Relaxed structures: amorphous Ga29Te63Se8

A learned potential made each cell by melting and quenching, and DFT then relaxed it at 0 K.

A cell of the glass, with its volume free (Ga28Se8Te61), relaxed in r2SCAN+rVV10:
97
Lattice="14.7962 0 0 0 14.7962 0 0 0 14.7962" pbc="T T T"
Te 12.524 2.594 0.071
Te 8.235 13.79 0.114
Ga 12.348 13.928 0.154
Te 10.834 11.672 0.354
Te 2.339 6.614 0.467
Te 2.465 10.514 0.512
Te 3.853 12.909 0.586
Se 5.851 4.988 0.719
Te 11.802 5.979 0.76
Te 6.986 9.664 0.836
Te 2.773 2.005 0.947
Ga 6.351 12.332 1.271
Ga 3.55 4.492 1.507
Te 8.548 2.85 1.69
Te 14.097 4.782 1.918
Te 11.928 0.696 2.23
Ga 10.279 4.608 2.446
Te 5.025 8.619 2.604
Ga 6.393 6.44 2.692
Te 0.045 12.12 2.857
Ga 10.752 11.076 3.022
Te 5.143 1.094 3.205
Te 8.993 6.889 3.152
Te 1.052 1.24 3.606
Te 8.239 10.367 3.56
Te 6.937 12.816 3.766
Ga 7.111 2.729 3.879
Te 12.033 9.004 3.932
Ga 13.277 13.845 3.871
Te 3.265 4.736 4.097
Se 11.702 3.929 4.219
Se 10.97 13.097 4.35
Ga 14.176 10.351 4.608
Ga 3.258 2.072 4.722
Te 5.973 5.058 4.924
Te 1.551 8.863 4.914
Te 0.205 4.467 5.783
Te 14.19 0.491 5.919
Ga 10.061 3.849 5.901
Te 8.796 6.254 5.897
Te 8.278 1.954 6.081
Se 2.639 12.711 6.422
Te 5.252 9.476 6.472
Ga 0.775 7.006 6.63
Te 10.163 9.859 6.595
Ga 11.457 12.109 6.558
Ga 2.847 10.363 6.891
Se 13.702 11.181 6.866
Ga 0.41 13.083 7.065
Te 3.765 2.15 7.272
Te 6.476 13.608 7.393
Ga 1.97 3.973 7.736
Te 3.206 6.357 7.734
Te 13.327 7.314 7.905
Ga 13.621 4.758 8.029
Te 11.112 14.134 8.102
Ga 6.271 11.07 8.175
Te 11.338 3.499 8.266
Ga 8.749 13.338 8.761
Te 8.797 10.656 8.95
Te 9.896 5.879 9.118
Te 1.496 9.78 9.091
Te 7.536 3.091 9.55
Te 4.464 14.492 9.489
Se 0.525 4.033 9.654
Te 7.155 7.295 9.662
Te 0.174 1.191 9.783
Te 0.408 13.138 9.848
Te 2.791 7.581 10.194
Se 5.022 10.805 10.249
Te 12.603 9.526 10.33
Ga 6.398 1.027 10.753
Ga 6.408 5.17 10.948
Se 8.468 14.47 10.933
Te 12.785 12.202 11.175
Te 2.57 1.259 11.345
Ga 6.602 9.267 11.306
Ga 10.171 5.292 11.675
Te 4.048 4.774 11.835
Te 12.485 4.032 11.894
Te 4.878 13.023 12.088
Te 14.028 6.327 12.269
Te 8.18 3.668 12.355
Te 8.54 10.51 12.536
Ga 7.542 12.869 12.546
Te 1.852 10.293 12.59
Ga 12.205 8.397 12.686
Te 11.302 0.761 13.121
Te 5.245 1.055 13.092
Ga 14.436 11.529 13.194
Te 9.871 7.302 13.269
Te 5.11 8.792 13.367
Te 0.788 2.478 13.691
Ga 4.569 6.325 13.856
Ga 0.415 5.081 14.364
Te 0.077 13.761 14.398
Te 13.115 9.807 14.759

A cell of the glass, with its volume free (Ga30Se8Te65), relaxed in r2SCAN+rVV10:
103
Lattice="15.1983 0 0 0 15.1983 0 0 0 15.1983" pbc="T T T"
Se 0.778 15.116 0.375
Te 3.668 7.265 0.535
Te 14.613 10.966 0.47
Te 3.982 13.304 0.495
Te 12.183 14.283 0.46
Ga 13.96 1.112 0.708
Te 7.261 2.533 0.851
Te 11.87 5.61 1.139
Se 7.69 6.73 1.07
Ga 14.61 13.379 1.326
Te 2.065 10.614 1.559
Te 4.936 3.711 2.051
Ga 5.611 6.363 2.186
Te 4.947 10.081 2.557
Te 11.792 7.931 2.748
Te 14.521 8.481 2.693
Se 14.214 2.23 2.92
Ga 5.121 12.643 2.922
Ga 13.499 4.584 2.993
Te 10.335 0.553 3.066
Ga 8.442 2.304 3.25
Te 7.594 13.106 3.441
Te 0.322 6.04 3.655
Te 14.888 13.484 3.908
Te 8.57 8.952 3.964
Ga 1.57 11.674 3.981
Te 8.983 4.704 4.14
Ga 12.238 1.734 4.326
Te 6.495 0.938 4.555
Te 12.524 10.827 4.576
Te 4.952 6.656 4.704
Te 3.483 13.49 4.806
Ga 4.157 9.136 4.853
Te 11.746 4.249 5.146
Ga 7.571 11.025 5.112
Ga 10.424 9.689 5.645
Te 1.768 9.716 5.707
Te 10.209 13.778 5.84
Te 5.365 3.049 6.01
Ga 8.105 0.071 6.494
Te 12.925 0.568 6.542
Ga 7.674 4.102 6.452
Se 5.717 10.204 6.504
Te 14.297 3.031 6.814
Te 13.469 7.621 6.801
Ga 4.685 12.33 6.876
Te 13.772 12.073 6.979
Te 10.69 7.421 7.091
Te 1.679 5.379 7.239
Te 9.215 11.53 7.244
Te 9.278 2.259 7.469
Te 2.077 0.775 7.686
Te 7.399 6.27 7.814
Te 6.497 13.927 8.097
Ga 13.744 9.789 8.244
Ga 4.178 14.973 8.915
Te 2.678 3.557 9.118
Te 3.171 12.419 9.075
Ga 13.579 3.326 9.342
Ga 0.758 6.708 9.339
Te 0.749 9.326 9.628
Te 13.866 13.489 9.577
Te 13.405 5.996 9.739
Ga 0.71 15.109 9.847
Te 10.253 7.915 10.027
Ga 9.053 2.673 10.107
Te 11.809 10.321 10.064
Te 11.6 1.838 10.328
Te 8.44 5.237 10.25
Te 6.649 9.77 10.415
Se 4.643 1.339 10.655
Te 0.092 2.219 11.065
Te 2.464 5.82 11.121
Ga 4.564 11.275 11.101
Te 7.642 1.229 11.822
Te 6.02 7.25 11.899
Te 13.917 9.228 11.865
Se 5.783 13.192 11.994
Te 1.603 13.994 12.083
Ga 4.008 14.9 12.306
Te 13.323 5.034 12.426
Ga 13.163 1.328 12.484
Ga 8.022 10.269 12.627
Te 9.596 12.325 12.692
Te 2.944 10.224 12.797
Te 9.406 7.994 12.96
Te 12.982 13.973 12.96
Te 5.579 4.488 13.109
Ga 0.733 5.381 13.084
Te 9.74 4.435 13.346
Ga 4.799 8.696 13.745
Te 9.595 1.665 13.774
Te 11.737 9.214 14.014
Te 0.377 7.814 14.127
Ga 13.102 6.967 14.311
Ga 6.099 12.505 14.304
Se 12.968 2.695 14.464
Se 6.645 10.143 14.625
Te 4.614 0.656 14.658
Te 1.484 3.597 14.776
Ga 7.591 4.898 14.783
Te 8.425 13.531 14.911
Ga 3.783 4.711 15.001

A cell of the glass, with its volume free (Ga28Se8Te61), relaxed in r2SCAN+rVV10:
97
Lattice="14.7515 0 0 0 14.7515 0 0 0 14.7515" pbc="T T T"
Te 4.59 5.762 0.045
Te 10.441 6.611 0.133
Ga 6.847 9.208 0.214
Te 12.377 13.661 0.302
Te 8.168 0.627 0.535
Te 7.265 6.653 0.759
Te 14.227 4.562 0.878
Te 11.917 8.836 1.032
Te 13.93 11.644 1.277
Ga 11.684 4.844 1.628
Te 9.452 12.494 1.708
Te 5.012 10.268 1.847
Te 5.488 13.289 2.103
Se 10.905 2.668 2.557
Te 0.834 7.997 2.671
Ga 8.52 1.832 2.828
Te 2.809 13.282 2.922
Te 6.552 3.543 3.159
Te 4.889 1.351 3.532
Te 0.674 3.759 3.467
Te 8.909 10.552 3.59
Te 3.293 7.074 3.662
Te 14.293 12.839 3.926
Te 11.866 6.165 3.958
Ga 14.478 6.179 4.093
Te 11.744 13.713 4.424
Se 8.744 0.373 4.733
Ga 11.437 3.698 4.706
Te 6.256 8.197 5.066
Ga 10.814 11.382 5.197
Ga 6.462 0.357 5.424
Ga 3.249 12.702 5.465
Te 13.656 2.417 5.596
Te 12.546 9.457 5.634
Te 2.306 10.234 5.704
Te 8.968 7.985 5.861
Te 5.901 12.492 5.867
Te 2.969 3.776 6.004
Ga 14.561 11.046 6.046
Ga 2.55 6.37 6.107
Te 9.309 3.699 6.251
Se 0.105 6.528 6.463
Te 2.188 0.004 6.569
Se 9.681 12.02 7.323
Ga 14.293 4.319 7.463
Te 5.945 1.71 7.64
Ga 5.791 8.096 7.636
Te 11.969 0.795 7.686
Ga 8.757 5.936 7.653
Te 6.168 5.445 7.828
Ga 9.081 9.68 7.928
Te 3.144 8.178 8.075
Te 14.173 12.558 8.084
Ga 10.897 3.079 8.279
Ga 3.985 14.745 8.421
Te 1.779 3.466 8.498
Ga 11.812 11.677 8.549
Te 5.533 12.616 8.615
Se 12.459 4.776 8.89
Te 11.47 9.097 9.022
Te 7.892 0.307 9.229
Se 7.098 9.373 9.171
Te 9.014 2.763 10.08
Te 9.8 6.195 10.074
Te 13.041 0.61 10.339
Te 2.774 10.78 10.277
Ga 5.779 5.345 10.415
Te 14.741 7.736 10.369
Te 2.282 0.166 10.492
Te 3.334 6.313 10.522
Te 11.742 12.522 11.142
Te 5.303 2.87 11.235
Ga 10.818 1.45 11.557
Te 10.429 9.884 11.686
Ga 3.395 12.836 11.678
Ga 1.113 9.563 11.843
Te 9.442 13.932 11.811
Te 7.714 6.289 11.903
Te 0.951 3.92 11.963
Ga 2.868 2.211 12.064
Te 5.885 13.412 12.299
Te 13.126 6.726 12.354
Te 5.602 9.524 12.597
Ga 3.999 7.455 12.797
Se 14.148 10.89 12.884
Te 11.426 3.295 13.222
Ga 12.602 9.094 13.262
Te 14.33 0.199 13.436
Ga 13.943 2.786 13.59
Ga 5.584 3.416 13.83
Se 2.086 8.515 13.885
Te 8.141 3.171 14.113
Te 2.366 12.606 14.105
Te 8.628 11.02 14.248
Ga 3.699 10.352 14.278
Ga 4.577 14.077 14.389
Te 3.579 1.772 14.645

A cell of the glass, with its volume free (Ga30Se8Te65), relaxed in r2SCAN+rVV10:
103
Lattice="15.0875 0 0 0 15.0875 0 0 0 15.0875" pbc="T T T"
Te 3.979 2.431 0.302
Te 0.515 4.443 1.031
Te 3.589 6.439 1.084
Te 11.495 6.246 1.196
Ga 5.637 7.962 1.162
Te 4.955 13.796 1.163
Te 0.115 8.717 1.276
Ga 6.124 11.402 1.399
Ga 13.014 4.135 1.451
Te 9.974 14.997 1.619
Te 0.981 11.687 1.754
Ga 7.885 1.464 2.077
Te 2.135 14.322 2.226
Te 14.146 0.336 2.341
Se 4.659 9.838 2.265
Te 11.994 12 2.26
Se 8.273 11.764 2.528
Te 7.912 7.421 2.59
Te 11.452 9.333 2.57
Te 8.919 3.577 3.156
Te 12.67 2.496 3.55
Ga 9.011 9.623 3.599
Ga 14.202 11.869 3.611
Ga 14.933 7.874 3.734
Te 1.712 3.177 3.819
Te 6.266 0.318 3.877
Te 5.525 4.235 4.253
Ga 7.904 13.395 4.299
Se 13.451 6.116 4.502
Te 10.239 14.733 4.466
Te 2.326 7.521 4.627
Ga 14.556 3.95 4.767
Ga 6.974 6.286 4.808
Ga 1.948 13.903 4.867
Ga 3.213 4.994 5.032
Ga 9.322 2.096 5.249
Te 14.469 13.986 5.193
Te 3.051 11.531 5.28
Te 14.103 9.871 5.392
Se 9.594 10.025 5.882
Te 9.144 6.058 6.239
Te 5.744 8.238 6.189
Te 3.555 0.375 6.262
Te 7.054 12.337 6.544
Te 7.066 1.52 6.659
Ga 1.023 10.886 6.858
Te 10.87 3.335 6.956
Ga 8.267 8.411 7.041
Ga 4.51 13.073 6.971
Ga 1.524 7.173 7.105
Te 12.583 1.201 7.374
Te 14.777 3.724 7.397
Te 13.966 6.41 7.433
Te 3.117 5.198 7.843
Te 10.921 14.046 7.805
Ga 8.144 14.421 7.838
Ga 5.218 6.793 8.343
Se 1.952 9.186 8.382
Te 15.036 12.714 8.424
Te 2.568 1.373 8.811
Te 11.047 8.368 9.152
Se 4.118 12.354 9.171
Te 13.228 10.629 9.503
Te 6.803 2.631 9.7
Te 7.282 5.588 9.711
Te 8.15 8.74 9.712
Ga 0.234 9.025 10.127
Te 5.016 8.691 10.163
Te 7.624 13.688 10.2
Ga 3.2 14.294 10.155
Te 14.483 6.532 10.351
Te 9.492 2.608 10.611
Te 12.73 3.219 10.567
Te 11.814 13.925 10.617
Te 14.319 0.874 10.979
Ga 9.511 0.051 11.248
Ga 11.976 7.32 11.302
Te 0.966 13.359 11.279
Te 1.508 2.628 11.472
Ga 5.651 6.679 11.75
Te 4.898 15.049 12.081
Se 3.844 5.231 12.214
Ga 13.67 10.644 12.297
Te 10.46 5.675 12.529
Te 0.992 9.662 12.523
Ga 12.625 4.277 12.907
Ga 2.902 1.251 13.211
Se 12.164 8.913 13.199
Te 4.18 10.73 13.173
Te 12.743 12.852 13.423
Te 14.816 5.653 13.643
Te 10.097 11.913 13.58
Ga 4.004 13.214 13.818
Te 9.068 14.468 13.785
Te 7.072 7.602 13.868
Te 6.821 11.125 13.978
Te 1.505 14.205 14
Ga 4.675 4.881 14.434
Te 7.292 4.807 14.484
Te 14.073 0.992 14.56
Te 11.791 2.569 14.707
Te 6.634 1.639 14.837
Ga 13.333 7.505 14.909

A cell of the glass, with its volume free (Ga28Se8Te61), relaxed in r2SCAN+rVV10:
97
Lattice="14.7697 0 0 0 14.7697 0 0 0 14.7697" pbc="T T T"
Te 3.409 6.471 0.223
Te 7.191 8.54 0.337
Te 0.082 2.325 0.386
Te 10.106 10.674 0.649
Te 8.24 1.357 0.708
Te 11.046 4.447 0.728
Te 0.867 13.845 1.042
Ga 4.732 8.468 1.238
Te 12.867 11.489 1.259
Ga 11.446 6.997 1.491
Te 3.312 10.587 1.537
Te 12.225 1.16 1.949
Te 6.817 4.766 2.091
Te 13.88 7.607 2.191
Ga 9.022 3.402 2.325
Ga 13.454 13.731 2.582
Te 2.8 14.115 2.912
Te 3.129 3.542 3.03
Ga 9.431 9.658 3.068
Se 9.748 7.233 3.248
Ga 13.249 9.855 3.34
Te 6.232 0.577 3.499
Te 14.078 4.589 3.496
Te 7.22 10.898 3.607
Te 4.787 7.175 3.666
Ga 5.687 3.162 3.783
Te 2.08 7.822 3.953
Ga 2.053 1.466 4.296
Se 9.911 13.612 4.326
Ga 1.675 5.268 4.524
Se 9.657 2.901 4.57
Te 14.276 2.025 4.668
Se 11.198 10.211 4.668
Ga 8.578 0.787 4.835
Te 0.288 10.745 4.964
Te 14.028 13.371 5.139
Te 6.444 8.841 5.182
Ga 11.064 7.851 5.325
Te 4.249 12.175 5.546
Ga 5.199 14.565 5.862
Se 5.924 4.007 6.071
Ga 11.442 13.768 6.131
Te 13.3 7.093 6.397
Se 3.155 1.037 6.466
Te 9.188 7.034 7.027
Te 1.892 4.89 7.053
Ga 3.833 3.27 7.197
Te 7.472 0.25 7.256
Te 12.542 4.581 7.281
Te 11.546 1.173 7.59
Te 11.429 11.719 7.83
Ga 6.82 2.682 7.946
Te 7.441 11.144 8.004
Ga 4.668 11.28 7.967
Te 5.586 7.005 8.077
Te 3.518 8.887 8.224
Ga 7.647 8.594 8.572
Ga 10.591 5.508 8.667
Te 0.781 10.51 8.935
Te 0.194 14.4 9.274
Ga 13.552 12.255 9.374
Te 8.615 3.928 9.531
Te 4.831 2.836 9.573
Te 4.365 13.19 9.698
Se 0.503 6.45 9.779
Te 12.089 8.915 9.922
Ga 10.323 12.68 10.042
Te 10.471 0.482 10.065
Ga 6.92 5.894 10.258
Ga 1.928 12.632 10.266
Ga 14.658 8.662 10.569
Te 7.877 11.934 10.628
Te 2.906 5.913 10.927
Te 8.374 8.1 11.019
Te 11.432 6.454 11.071
Te 12.613 3.075 11.192
Ga 13.834 5.313 11.388
Te 1.727 1.46 11.507
Te 12.286 11.583 11.681
Te 4.424 9.627 11.95
Se 5.625 5.678 12.254
Te 5.316 0.305 12.581
Ga 14.16 1.584 12.632
Ga 6.294 8.004 12.721
Ga 2.789 7.724 12.818
Te 1.583 12.012 12.791
Te 8.421 2.662 12.967
Te 0.386 8.825 13.18
Te 13.334 13.929 13.268
Te 2.409 3.265 13.578
Te 8.912 5.184 13.789
Te 14.394 6.072 13.776
Ga 3.903 11.364 13.89
Te 10.983 8.429 14.085
Te 5.991 12.927 14.135
Te 10.858 0.063 14.528
Te 4.856 2.216 14.508

A cell of the glass, with its volume free (Ga30Se8Te65), relaxed in r2SCAN+rVV10:
103
Lattice="15.0487 0 0 0 15.0487 0 0 0 15.0487" pbc="T T T"
Te 13.469 4.049 0.073
Te 10.498 6.503 0.12
Se 2.989 7.029 0.191
Ga 0.967 8.379 0.317
Te 4.434 13.518 0.279
Te 3.459 2.605 0.519
Te 10.928 9.887 0.582
Te 1.303 10.859 1.22
Te 9.181 4.453 1.429
Te 14.142 7.295 1.649
Te 6.47 9.526 1.702
Ga 3.369 0.3 1.965
Ga 7.101 0.693 1.953
Ga 10.804 1.174 2.092
Ga 5.681 12.071 2.168
Te 8.101 13.224 2.161
Te 1.632 3.882 2.299
Ga 14.037 0.417 2.421
Te 5.8 5.394 2.351
Ga 3.262 5.93 2.396
Te 12.901 2.769 2.644
Se 8.801 1.926 3.131
Te 11.839 14.01 3.225
Te 10.906 10.098 3.31
Te 1.268 14.678 3.507
Te 5.163 0.921 3.675
Te 11.212 7.282 3.669
Se 2.62 7.92 3.694
Ga 0.194 7.762 3.931
Te 4.106 12.051 4.252
Te 14.594 10.101 4.757
Te 10.32 4.406 5.026
Te 7.962 13.334 4.999
Te 6.068 5.05 5.056
Te 14.613 5.606 5.39
Te 7.45 7.399 5.355
Te 5.481 10.001 5.504
Ga 10.434 14.033 5.487
Ga 1.448 1.045 5.843
Te 3.062 3.236 5.913
Ga 3.245 8.614 5.959
Se 11.352 8.059 6.194
Se 14.323 1.897 6.308
Ga 9.547 6.402 6.517
Te 1.47 10.347 6.773
Te 11.381 11.901 6.789
Te 13.989 12.884 6.806
Ga 1.471 5.039 7.139
Ga 10.517 3.13 7.219
Ga 13.131 6.697 7.28
Te 6.308 1.098 7.504
Te 2.386 14.238 7.494
Te 10.827 0.573 7.621
Te 3.581 6.596 7.611
Ga 13.493 0.199 7.74
Te 7.921 3.54 8.168
Te 7.48 12.674 8.206
Ga 4.214 2.482 8.27
Te 6.651 9.494 8.554
Te 12.018 4.738 8.814
Se 0.303 4.214 9.046
Te 9.497 6.014 9.112
Ga 9.867 12.093 9.082
Te 14.092 8.172 9.182
Te 2.062 1.317 9.262
Te 3.728 10.479 9.445
Ga 6.644 14.673 9.734
Te 9.606 9.629 9.91
Ga 3.655 7.889 9.97
Te 6.25 7.433 10.348
Te 14.317 14.877 10.27
Ga 0.055 6.115 10.491
Te 13.254 12.288 10.547
Te 1.112 10.771 10.554
Ga 7.637 2.85 10.746
Te 4.995 3.506 10.697
Te 10.848 13.7 10.941
Se 8.289 0.602 11.113
Te 4.683 13.947 11.266
Ga 3.692 1.266 11.505
Te 13.309 2.506 11.457
Te 2.264 6.673 11.745
Te 11.403 9.671 12.055
Te 9.167 4.256 12.261
Te 13.26 5.293 12.304
Te 1.371 12.704 12.587
Ga 10.49 12.004 12.946
Te 14.817 8.828 13.04
Se 4.383 10.038 13.147
Te 1.874 2.131 13.223
Te 8.584 7.808 13.384
Te 8 12.243 13.568
Ga 12.846 1.842 13.936
Te 6.289 6.381 13.941
Ga 14.704 11.235 14.107
Ga 8.73 2.885 14.402
Ga 3.003 11.505 14.362
Te 10.478 0.81 14.548
Te 6.575 1.405 14.546
Ga 4.942 8.454 14.81
Ga 8.293 10.058 14.888
Te 12.438 12.489 14.914
Te 14.395 14.886 14.872
